Relaxed structures from a DFT study of these cases:
- an O vacancy near the interface of amorphous Al2O3 on amorphous InGaZn4O7
- an O vacancy with 2 N in place of 2 O beside it near the interface of amorphous Al2O3 on amorphous InGaZn4O7

They can include metastable forms and reference structures, such as a clean host or a free molecule. Learned potentials proposed many of the starting structures, and made any amorphous part.

A periodic cell (Al52Ga11In11N2O152Zn44, charge +4, net moment 2 μB), relaxed in r2SCAN:
272
Lattice="11 0 0 0 11 0 0 0 25.5228" pbc="T T T"
Al 3.657 1.37 0.052
Zn 3.599 4.411 0.091
Zn 0.587 1.344 0.234
O 5.562 3.945 0.181
O 8.567 7.729 0.182
Al 10.704 4.58 0.38
Zn 2.25 6.998 0.415
Zn 5.106 8.661 0.405
Ga 6.669 0.497 0.542
Zn 10.516 7.903 0.479
O 7.009 9.723 0.61
In 7.557 5.798 0.683
O 3.226 8.858 0.804
Zn 8.636 2.325 1.44
O 6.025 7.195 1.43
O 3 5.612 1.456
O 3.954 1.911 1.712
O 10.439 1.571 1.84
O 6.885 1.373 2.144
O 7.769 3.986 2.089
O 0.892 7.607 2.099
In 7.746 8.434 2.144
O 10.861 4.472 2.173
In 5.724 3.196 2.278
Zn 4.479 6.525 2.38
Zn 1.363 5.701 2.59
O 8.724 6.604 2.59
Zn 2.386 8.896 2.632
Zn 10.687 10.889 2.749
Ga 3.065 0.965 3.04
O 9.546 9.35 2.968
O 1.675 10.693 3
Zn 0.343 2.774 3.185
O 4.907 4.882 3.316
Zn 10.49 7.664 3.509
In 8.957 4.817 3.65
O 3.813 7.905 3.624
O 6.963 9.569 3.683
Zn 6.325 0.592 3.836
O 4.405 10.97 3.805
O 2.159 2.402 3.87
O 5.438 2.492 4.409
Zn 5.251 8.976 4.442
O 1.97 5.46 4.451
In 3.464 3.854 4.619
Ga 8.674 10.005 4.614
O 10.21 3.366 4.737
O 10.313 0.165 4.779
Zn 5.762 5.785 4.817
O 0.977 8.402 4.827
Zn 1.118 10.355 5.012
O 9.967 6.339 5.057
Zn 2.645 7.282 5.074
O 7.681 0.435 5.346
O 7.576 5.02 5.285
O 6.381 7.404 5.58
Zn 4.318 0.586 5.663
In 0.389 4.857 5.739
Zn 9.408 1.587 5.846
Ga 8.159 6.876 5.907
O 8.945 8.669 5.869
O 2.443 0.24 6.149
O 4.658 4.685 6.073
In 6.442 3.271 6.154
O 4.993 9.773 6.221
In 10.82 8.011 6.558
Zn 1.445 1.704 6.725
O 1.82 3.594 6.671
O 3.314 7.682 6.833
Zn 6.639 10.765 6.86
O 5.424 1.456 7.067
O 8.182 2.453 7.124
Zn 5.373 8.124 7.217
Zn 2.919 9.601 7.329
O 0.581 6.191 7.43
O 10.731 1.484 7.534
O 8.68 6.838 7.749
O 0.918 9.336 7.652
Zn 4.653 5.136 7.935
O 6.205 4.014 8.229
Zn 2.325 6.863 8.225
Zn 9.686 2.843 8.445
O 6.742 9.574 8.379
Zn 4.188 1.186 8.525
Ga 1.944 3.817 8.513
Zn 0.117 10.839 8.495
O 5.58 6.752 8.564
Zn 6.911 2.26 8.679
Zn 7.266 5.619 8.735
Zn 10.229 5.74 8.846
O 3.834 10.312 8.947
O 2.634 2.192 9.01
O 3.086 5.13 9.095
In 8.3 8.443 9.132
O 8.79 4.47 9.213
O 0.381 4 9.44
O 9.525 10.098 9.562
O 5.651 1.375 9.932
O 2.454 7.637 9.954
Zn 5.649 10.201 9.969
O 8.56 2.018 10.053
O 1.142 10.979 10.197
O 10.369 7.083 10.263
Zn 5.541 7.305 10.403
O 7.518 7.028 10.476
Ga 8.5 0.29 10.632
In 2.82 9.626 10.687
In 2.064 1.71 10.949
Ga 8.384 3.729 10.871
Zn 3.497 5.226 11.015
Ga 1.019 7.254 10.97
O 4.737 8.87 11.235
Zn 10.774 9.937 11.164
O 7.172 10.239 11.203
Ga 5.391 2.451 11.358
O 6.639 3.823 11.407
Zn 0.326 4.373 11.361
O 3.749 3.332 11.69
O 9.509 4.848 11.834
Zn 8.968 6.866 11.789
O 3.263 0.356 11.963
O 4.906 6.126 11.992
O 1.084 8.795 11.977
O 9.627 0.197 12.122
O 1.623 5.761 12.069
O 0.606 2.599 12.168
Zn 6.45 5.256 12.733
Zn 4.732 7.899 12.922
O 9.273 8.45 12.868
Zn 7.705 9.567 12.92
Ga 10.103 1.704 12.965
O 5.553 1.559 13.076
O 8.544 2.688 13.201
Al 3.973 0.698 13.507
Zn 10.971 8.776 13.63
Zn 4.175 3.595 13.654
Zn 9.273 4.589 13.762
O 7.934 6.008 13.759
Al 1.883 6.346 13.753
O 2.992 7.708 13.775
O 6.319 8.373 14.039
Ga 7.01 2.178 14.113
Zn 1.362 2.684 14.154
O 3.169 2.059 14.31
O 6.092 3.906 14.319
O 4.108 10.154 14.445
O 10.98 1.372 14.498
O 10.99 4.186 14.478
O 0.457 6.993 14.547
O 7.098 10.768 14.451
O 1.221 9.827 14.729
N 3.05 5.111 14.785
Al 7.391 7.234 14.934
Al 2.759 9.011 14.929
Al 5.718 9.815 15.182
Al 0.256 0.039 15.555
N 3.737 5.831 15.625
Al 8.069 0.15 15.846
O 9.639 10.384 15.761
O 7.782 1.859 15.863
Al 6.172 4.555 16.003
Al 10.494 7.162 15.982
O 8.798 7.826 15.968
O 6.382 6.308 16.074
Al 10.95 4.028 16.203
O 1.573 3.181 16.325
Al 3.143 3.962 16.448
O 5.441 0.229 16.549
O 4.806 3.377 16.489
O 2.854 8.271 16.543
O 5.938 8.769 16.603
O 10.268 5.615 16.76
O 7.663 4.224 16.875
O 0.773 0.514 17.093
O 0.031 8.417 17.103
Al 9.329 9.253 17.139
Al 5.018 1.746 17.325
O 9.976 3.105 17.274
O 7.785 10.377 17.409
Al 8.156 2.595 17.491
Al 3.359 6.606 17.495
Al 1.572 1.896 17.622
Al 8.757 5.341 17.703
Al 6.295 7.363 17.708
O 3.312 1.533 17.91
O 2.889 4.853 17.905
Al 1.651 8.699 17.867
Al 6.044 10.097 17.899
O 6.408 2.377 18.287
O 4.915 6.452 18.357
O 7.741 6.577 18.434
O 2.232 7.239 18.644
O 2.193 10.06 18.834
O 8.98 1.777 18.921
O 9.58 9.595 18.862
O 1.155 2.923 18.981
O 5.911 8.73 19.042
O 5.159 0.169 19.221
Al 10.289 3.094 19.177
O 9.148 4.541 19.244
Al 3.366 0.31 19.259
Al 9.22 0.188 19.569
Al 2.51 4.228 19.581
Al 5.836 3.137 19.77
O 4.016 3.159 20.044
O 6.463 4.755 20.062
O 1.08 5.298 20.096
Al 5.154 5.945 20.077
Al 8.124 5.653 20.237
O 0.731 8.43 20.209
Al 10.015 8.529 20.154
O 10.822 0.338 20.417
Al 1.977 6.98 20.384
O 9.201 7.078 20.458
Al 1.265 10.135 20.533
O 3.522 5.602 20.594
Al 5.043 8.643 20.596
O 7.823 10.881 20.613
O 2.562 0.39 20.829
Al 6.151 0.363 20.844
O 10.549 3.031 20.996
O 3.302 8.354 20.979
O 5.93 2.076 21.154
O 5.857 7.149 21.171
Al 0.57 4.383 21.488
O 5.328 10.018 21.627
O 9.572 9.251 21.706
Al 10.803 1.48 21.824
Al 4.271 2.653 21.85
O 2.225 3.771 22.017
O 8.407 5.565 22.064
O 1.837 6.642 22.165
Al 9.027 7.308 22.237
Al 8.408 10.485 22.331
O 1.023 10.066 22.429
Al 3.297 5.357 22.538
Al 2.424 0.329 22.646
O 9.265 1.142 22.596
O 4.021 1.174 22.793
O 4.743 4.124 22.775
Al 2.985 8.095 22.78
O 6.862 0.327 23.033
O 1.151 1.64 22.993
O 10.797 4.816 23.014
O 7.63 8.002 22.986
O 4.226 6.847 23.141
Al 5.987 7.24 23.106
O 10.454 7.5 23.284
O 7.557 3.393 23.401
Al 8.963 4.587 23.394
Al 10.646 9.319 23.436
Al 5.114 10.579 23.409
O 3.315 9.853 23.507
Al 7.907 1.682 23.6
Al 0.835 6.367 23.704
Al 1.705 3.288 23.822
Al 6.049 4.243 24
O 8.989 9.946 23.97
O 2.3 5.095 24.094
O 5.768 8.876 24.109
O 6.571 5.901 24.19
O 1.96 7.875 24.25
Al 7.711 8.885 24.598
O 3.112 2.772 24.752
Al 2.146 9.584 25.041
O 5.078 0.419 25.111
O 0.456 3.176 25.146
O 0.324 9.539 25.14
O 9.087 4.712 25.169
O 8.03 1.489 25.314
O 2.208 0.349 25.479
O 0.356 6.151 25.456

A periodic cell (Al52Ga11In11N2O152Zn44, charge +1, net moment 1 μB), relaxed in r2SCAN:
272
Lattice="11 0 0 0 11 0 0 0 25.5228" pbc="T T T"
Al 3.622 1.356 0.048
Zn 3.562 4.39 0.063
Zn 0.557 1.329 0.236
O 5.516 3.894 0.17
O 8.557 7.742 0.175
Al 10.687 4.567 0.368
Zn 2.229 6.989 0.427
Zn 5.086 8.634 0.416
Ga 6.638 0.494 0.529
Zn 10.506 7.888 0.469
O 6.997 9.723 0.604
In 7.556 5.8 0.689
O 3.204 8.851 0.804
Zn 8.618 2.303 1.436
O 2.994 5.594 1.447
O 6.011 7.192 1.439
O 3.944 1.882 1.703
O 10.419 1.549 1.84
O 6.866 1.37 2.127
O 7.747 3.971 2.076
O 0.888 7.592 2.087
In 7.751 8.435 2.143
O 10.856 4.458 2.155
In 5.69 3.186 2.285
Zn 4.469 6.502 2.394
Zn 1.36 5.678 2.601
O 8.695 6.578 2.552
Zn 2.373 8.893 2.659
Zn 10.729 10.887 2.801
O 9.556 9.345 2.968
O 1.686 10.682 3.034
Ga 3.064 0.953 3.063
Zn 0.343 2.764 3.184
O 4.893 4.864 3.336
Zn 10.515 7.677 3.53
In 8.955 4.806 3.638
O 3.817 7.9 3.624
O 6.975 9.571 3.68
Zn 6.351 0.581 3.828
O 2.167 2.422 3.831
O 4.432 10.957 3.783
O 5.425 2.467 4.44
Zn 5.243 8.998 4.438
O 1.961 5.465 4.461
Ga 8.688 10.014 4.619
O 10.206 3.358 4.725
In 3.441 3.851 4.685
O 10.326 0.16 4.798
Zn 5.768 5.786 4.824
O 0.983 8.397 4.82
O 9.964 6.338 5.033
Zn 2.642 7.282 5.084
Zn 1.105 10.354 5.183
O 7.7 0.452 5.336
O 7.582 5.017 5.277
Zn 4.398 0.667 5.638
O 6.401 7.412 5.565
In 0.381 4.845 5.768
Zn 9.458 1.611 5.854
Ga 8.178 6.881 5.904
O 8.957 8.678 5.865
O 2.539 0.325 6.126
O 4.69 4.691 6.093
In 6.481 3.277 6.167
O 5.04 9.813 6.218
In 10.829 8.016 6.578
O 1.886 3.627 6.68
O 3.345 7.729 6.82
Zn 1.547 1.715 6.882
Zn 6.683 10.801 6.885
O 5.484 1.483 7.101
O 8.223 2.459 7.13
Zn 5.42 8.158 7.209
Zn 3 9.662 7.298
O 0.622 6.227 7.437
O 0.92 9.541 7.419
O 10.775 1.526 7.555
O 8.737 6.859 7.74
Zn 4.718 5.152 7.956
O 6.273 4.043 8.237
Zn 2.395 6.858 8.211
O 6.799 9.614 8.403
Zn 9.725 2.882 8.451
Ga 2.003 3.86 8.536
O 5.639 6.784 8.541
Zn 4.246 1.215 8.562
Zn 0.149 10.878 8.55
Zn 6.964 2.288 8.709
Zn 7.333 5.648 8.754
Zn 10.304 5.758 8.901
O 3.883 10.337 8.934
O 2.638 2.187 8.982
O 3.159 5.159 9.119
In 8.365 8.471 9.137
O 8.85 4.491 9.232
O 0.456 4.059 9.479
O 9.58 10.127 9.6
O 2.425 7.72 9.889
O 5.709 1.393 9.962
Zn 5.711 10.228 10.011
O 8.604 2.046 10.064
O 1.184 0.006 10.234
O 10.427 7.124 10.291
Zn 5.598 7.316 10.39
O 7.581 7.049 10.46
Ga 8.544 0.322 10.663
In 2.876 9.645 10.68
Ga 8.44 3.754 10.905
In 2.147 1.735 10.991
Ga 1.087 7.266 11.011
Zn 3.547 5.205 11.069
O 4.794 8.88 11.214
Zn 10.811 9.967 11.246
O 7.232 10.263 11.261
Ga 5.463 2.461 11.413
O 6.682 3.863 11.398
Zn 0.416 4.397 11.423
O 3.792 3.301 11.663
O 9.586 4.878 11.833
Zn 9.002 6.905 11.814
O 3.41 0.352 11.903
O 4.969 6.175 11.946
O 1.161 8.826 11.99
O 1.74 5.789 12.076
O 9.661 0.258 12.155
O 0.654 2.607 12.193
Zn 6.448 5.278 12.769
Zn 4.829 7.929 12.934
O 9.379 8.522 12.855
Ga 10.126 1.774 13.006
Zn 7.821 9.669 13.006
O 5.661 1.568 13.115
O 8.555 2.747 13.194
Al 4.08 0.685 13.477
Zn 4.086 3.647 13.712
O 8.002 6.098 13.684
O 3.077 7.779 13.742
Zn 0.096 8.691 13.653
Zn 9.279 4.641 13.759
Al 2.137 6.298 13.817
O 6.384 8.394 14.076
O 3.161 1.963 14.211
Ga 7.023 2.35 14.19
Zn 1.404 2.682 14.222
O 6.107 4.019 14.313
O 4.223 10.159 14.434
O 10.982 1.351 14.525
O 10.924 4.1 14.492
O 0.616 6.918 14.522
O 7.219 10.731 14.594
N 3.119 5.032 14.736
O 1.255 9.817 14.783
Al 7.531 7.295 14.926
Al 2.848 9.053 14.918
Al 5.818 9.812 15.247
Al 0.282 0.046 15.592
N 4.138 5.695 15.78
O 7.748 1.913 15.875
Al 10.666 7.016 15.949
O 9.036 7.809 15.879
Al 8.074 0.213 16.037
Al 5.882 4.771 15.99
O 9.647 10.423 15.965
Al 10.913 3.934 16.212
O 6.666 6.421 16.154
O 1.583 3.198 16.337
O 4.739 3.204 16.357
Al 3.186 4.096 16.358
O 3.035 8.362 16.525
O 5.393 0.154 16.619
O 10.225 5.535 16.74
O 6.432 8.908 16.678
O 7.447 4.239 16.951
O 0.822 0.534 17.114
O 0.232 8.286 17.078
Al 9.62 9.065 17.074
Al 4.949 1.733 17.273
O 9.885 3.042 17.259
Al 3.511 6.493 17.406
Al 8.005 2.624 17.546
Al 1.615 1.932 17.625
Al 8.651 5.324 17.647
Al 6.415 7.415 17.735
Al 1.845 8.655 17.828
O 7.765 10.927 17.78
O 3.307 1.494 17.972
O 2.941 4.776 17.956
Al 6.111 10.198 18.018
O 6.287 2.344 18.312
O 5.041 6.43 18.343
O 7.807 6.61 18.523
O 2.393 7.196 18.6
O 9.469 9.441 18.766
O 2.215 10.027 18.837
O 8.868 1.887 19.039
O 1.112 2.922 18.984
O 5.877 8.744 19.037
Al 10.231 3.084 19.154
O 9.155 4.56 19.199
O 5.129 0.136 19.349
Al 8.957 0.148 19.296
Al 3.357 0.291 19.289
Al 2.505 4.199 19.571
Al 5.792 3.116 19.791
O 3.98 3.128 20.1
O 6.469 4.723 20.086
O 1.099 5.303 20.086
Al 5.182 5.934 20.062
O 0.73 8.404 20.148
Al 10.006 8.501 20.13
Al 8.153 5.643 20.215
O 10.691 0.26 20.298
Al 2.008 6.965 20.338
O 9.292 7.011 20.5
Al 1.187 10.139 20.456
O 3.551 5.591 20.608
Al 5.021 8.638 20.591
O 7.762 10.813 20.591
O 2.469 0.394 20.811
Al 6.121 0.354 20.937
O 10.525 3.03 20.979
O 3.291 8.336 20.975
O 5.917 2.082 21.201
O 5.851 7.151 21.172
Al 0.55 4.377 21.456
Al 10.745 1.431 21.709
O 9.541 9.198 21.692
O 5.294 9.972 21.676
Al 4.25 2.637 21.869
O 2.194 3.765 22.016
O 8.368 5.553 22.07
O 1.826 6.641 22.148
Al 9.022 7.292 22.241
Al 8.409 10.476 22.27
O 0.96 10.056 22.385
Al 3.283 5.344 22.521
Al 2.357 0.312 22.614
O 9.231 1.127 22.551
O 3.969 1.142 22.775
O 4.713 4.103 22.805
Al 2.959 8.073 22.765
O 1.082 1.62 22.939
O 6.829 0.318 22.994
O 10.782 4.81 22.993
O 7.616 7.968 23.003
O 4.209 6.835 23.142
Al 5.969 7.223 23.101
O 10.439 7.488 23.302
O 7.543 3.378 23.406
Al 8.952 4.571 23.378
Al 10.617 9.307 23.416
Al 5.064 10.544 23.417
O 3.261 9.836 23.5
Al 7.888 1.661 23.572
Al 0.827 6.354 23.692
Al 1.652 3.263 23.785
O 8.961 9.947 23.934
Al 6.032 4.225 24.009
O 2.275 5.08 24.082
O 5.745 8.862 24.119
O 6.535 5.887 24.211
O 1.945 7.853 24.25
Al 7.693 8.886 24.586
O 3.049 2.742 24.739
Al 2.121 9.566 25.037
O 5.046 0.409 25.095
O 0.412 3.155 25.12
O 0.3 9.527 25.116
O 9.073 4.713 25.152
O 8.007 1.47 25.292
O 0.343 6.134 25.448
O 2.176 0.33 25.48

A periodic cell (Al52Ga11In11N2O152Zn44, charge +1, net moment 1 μB), relaxed in r2SCAN:
272
Lattice="11 0 0 0 11 0 0 0 25.5228" pbc="T T T"
Al 3.616 1.343 0.012
Zn 3.521 4.359 0.054
Zn 0.553 1.325 0.229
O 5.485 3.884 0.176
O 8.559 7.739 0.176
Al 10.672 4.555 0.349
Zn 2.214 6.992 0.437
Zn 5.083 8.636 0.409
Ga 6.631 0.483 0.524
Zn 10.502 7.877 0.474
O 6.997 9.712 0.589
In 7.561 5.806 0.698
O 3.196 8.852 0.791
Zn 8.606 2.297 1.419
O 2.982 5.581 1.431
O 6.008 7.192 1.431
O 3.921 1.872 1.671
O 10.41 1.541 1.829
O 6.858 1.364 2.118
O 7.738 3.969 2.065
O 10.843 4.45 2.138
O 0.882 7.585 2.083
In 7.745 8.444 2.148
In 5.678 3.183 2.283
Zn 4.458 6.5 2.379
Zn 1.349 5.662 2.591
O 8.687 6.581 2.554
Zn 2.361 8.904 2.651
Zn 10.717 10.892 2.824
Ga 3.054 0.958 3.05
O 9.545 9.346 2.991
O 1.676 10.692 3.009
Zn 0.332 2.76 3.175
O 4.878 4.869 3.33
Zn 10.508 7.675 3.526
In 8.943 4.802 3.633
O 3.813 7.91 3.603
O 6.969 9.582 3.687
Zn 6.35 0.599 3.839
O 2.164 2.435 3.81
O 4.423 10.972 3.784
O 5.442 2.48 4.423
Zn 5.232 9.008 4.436
O 1.952 5.469 4.452
Ga 8.675 10.013 4.648
O 10.197 3.358 4.715
In 3.433 3.853 4.686
O 10.312 0.166 4.817
Zn 5.76 5.782 4.816
O 0.973 8.406 4.808
O 9.953 6.344 5.035
Zn 2.632 7.292 5.058
Zn 1.079 10.36 5.227
O 7.573 5.012 5.27
O 7.697 0.465 5.354
Zn 4.379 0.67 5.637
O 6.392 7.408 5.563
In 0.371 4.84 5.755
Zn 9.454 1.622 5.892
Ga 8.162 6.862 5.917
O 8.938 8.677 5.909
O 2.524 0.341 6.138
O 4.684 4.689 6.092
In 6.481 3.277 6.185
O 5.043 9.823 6.216
In 10.829 8.004 6.567
O 1.876 3.632 6.676
O 3.334 7.758 6.789
Zn 1.545 1.717 6.943
Zn 6.664 10.837 6.903
O 5.463 1.508 7.076
O 8.229 2.491 7.168
Zn 5.411 8.168 7.202
Zn 2.998 9.683 7.312
O 0.613 6.213 7.431
O 0.89 9.566 7.39
O 10.76 1.546 7.588
O 8.708 6.81 7.75
Zn 4.726 5.183 7.945
O 6.273 4.073 8.245
Zn 2.397 6.869 8.172
O 6.793 9.657 8.422
Zn 9.715 2.89 8.539
Ga 1.993 3.906 8.524
Zn 4.259 1.268 8.562
O 5.62 6.813 8.55
Zn 0.099 10.87 8.553
Zn 7.008 2.36 8.784
Zn 7.327 5.631 8.865
Zn 10.256 5.726 8.873
O 3.893 10.39 8.928
O 2.644 2.238 8.976
O 3.157 5.197 9.109
In 8.371 8.494 9.074
O 8.838 4.476 9.405
O 0.452 4.057 9.492
O 9.566 10.131 9.645
O 2.419 7.818 9.802
O 5.688 1.466 9.971
Zn 5.729 10.291 10.034
O 8.597 2.043 10.114
O 1.176 0.043 10.21
O 10.427 7.155 10.195
O 7.554 7.109 10.434
Zn 5.57 7.369 10.387
In 2.869 9.712 10.665
Ga 8.569 0.333 10.758
Ga 1.086 7.321 10.905
In 2.094 1.797 10.96
Ga 8.461 3.699 11.127
Zn 3.572 5.236 11.055
O 4.773 8.933 11.214
Zn 10.844 10.005 11.28
O 7.205 10.332 11.332
Ga 5.439 2.548 11.415
O 6.654 3.951 11.392
Zn 0.368 4.46 11.424
O 3.785 3.384 11.747
Zn 9.026 6.97 11.692
O 3.353 0.442 11.894
O 9.574 5.01 11.947
O 1.752 5.845 11.957
O 4.969 6.218 11.979
O 1.157 8.812 11.977
O 9.752 0.295 12.192
O 0.676 2.683 12.225
Zn 6.495 5.337 12.781
O 9.326 8.511 12.813
Zn 4.793 7.986 12.925
O 8.515 2.667 12.964
Zn 7.745 9.597 13.035
O 5.668 1.591 13.068
Ga 10.161 1.839 13.069
Al 4.077 0.782 13.437
Al 2.087 6.34 13.691
Zn 0.016 8.62 13.655
Zn 4.165 3.729 13.834
O 3.065 7.795 13.787
Zn 9.514 5.216 13.912
O 7.87 6.151 13.894
Ga 7.107 2.261 14.099
O 6.306 8.428 14.12
Zn 1.443 2.766 14.205
O 3.228 2.054 14.285
O 6.157 3.951 14.317
O 4.215 10.246 14.332
O 0.478 6.808 14.362
O 10.742 3.964 14.492
O 10.998 1.363 14.586
O 7.194 10.763 14.595
N 2.769 4.964 14.701
O 1.192 9.813 14.66
Al 2.829 9.182 14.851
Al 7.276 7.287 15.133
Al 5.743 9.889 15.24
Al 0.232 10.97 15.566
O 7.831 1.912 15.835
O 9.613 10.21 15.903
Al 8.108 0.172 16.036
Al 6.158 4.583 16.003
N 2.47 5.886 16.04
O 6.098 6.349 16.129
Al 0.685 6.63 16.118
Al 10.851 3.822 16.201
O 8.694 7.447 16.302
O 1.499 3.086 16.381
O 4.69 3.484 16.374
Al 2.953 4.084 16.426
O 3.126 8.833 16.504
O 5.384 0.261 16.582
O 6.323 8.904 16.651
O 7.736 4.359 16.784
O 10.493 5.49 16.778
O 0.375 8.192 16.959
Al 9.677 8.782 16.986
O 0.814 0.386 17.109
Al 4.91 1.854 17.206
O 9.95 2.882 17.291
Al 8.105 2.693 17.506
Al 8.79 5.655 17.516
Al 1.532 1.827 17.667
Al 3.349 6.227 17.711
Al 6.231 7.436 17.779
Al 1.941 8.825 17.756
O 7.735 10.945 17.767
O 3.293 1.532 17.936
Al 6.065 10.25 17.984
O 6.291 2.515 18.174
O 3.069 4.529 18.161
O 4.913 6.438 18.466
O 7.613 6.568 18.533
O 2.287 7.264 18.564
O 9.527 9.413 18.649
O 2.258 10.081 18.92
O 5.773 8.795 19.01
O 8.801 1.914 19.075
O 1.09 2.817 19.061
O 9.184 4.64 19.058
Al 8.954 0.138 19.226
Al 10.205 3.104 19.158
O 5.171 0.241 19.331
Al 3.389 0.391 19.334
Al 5.831 3.062 19.776
Al 2.506 4.048 19.794
O 1.078 5.319 20.047
O 6.464 4.672 20.108
Al 8.132 5.632 20.128
Al 5.184 5.877 20.142
Al 9.987 8.538 20.084
O 4.024 2.97 20.194
O 0.706 8.435 20.188
O 10.684 0.27 20.278
Al 1.909 7.002 20.334
O 9.254 7.038 20.416
Al 1.195 10.166 20.478
Al 4.976 8.608 20.58
O 7.795 10.752 20.554
O 3.562 5.498 20.654
Al 6.171 0.306 20.922
O 2.478 0.431 20.854
O 10.44 3.086 20.984
O 3.264 8.284 20.965
O 6.054 2.046 21.199
O 5.842 7.149 21.176
Al 0.457 4.454 21.435
O 5.275 9.956 21.638
Al 10.726 1.467 21.675
O 9.541 9.184 21.672
Al 4.426 2.547 21.917
O 2.099 3.805 21.915
O 8.38 5.548 22
O 1.798 6.626 22.136
Al 9.017 7.295 22.181
Al 8.432 10.468 22.25
O 0.954 10.072 22.401
O 9.225 1.125 22.53
Al 3.258 5.309 22.508
Al 2.352 0.319 22.642
O 4.017 1.094 22.803
O 4.709 4.056 22.823
Al 2.954 8.035 22.76
O 1.07 1.641 22.904
O 6.837 0.281 22.966
O 10.741 4.831 23.002
O 7.622 7.944 22.995
O 4.204 6.795 23.137
Al 5.969 7.208 23.099
O 10.427 7.478 23.271
O 7.523 3.374 23.401
Al 8.906 4.595 23.361
Al 10.618 9.291 23.408
Al 5.064 10.507 23.402
Al 7.879 1.652 23.548
O 3.263 9.798 23.48
Al 1.621 3.254 23.739
Al 0.804 6.344 23.686
O 8.967 9.938 23.918
Al 6.023 4.216 24.033
O 2.248 5.041 24.044
O 5.743 8.839 24.104
O 6.551 5.87 24.199
O 1.941 7.825 24.243
Al 7.703 8.872 24.571
O 3.03 2.723 24.692
Al 2.116 9.545 25.012
O 5.042 0.377 25.091
O 0.399 3.145 25.099
O 9.054 4.713 25.142
O 0.298 9.497 25.111
O 7.988 1.462 25.271
O 2.163 0.324 25.393
O 0.336 6.124 25.441
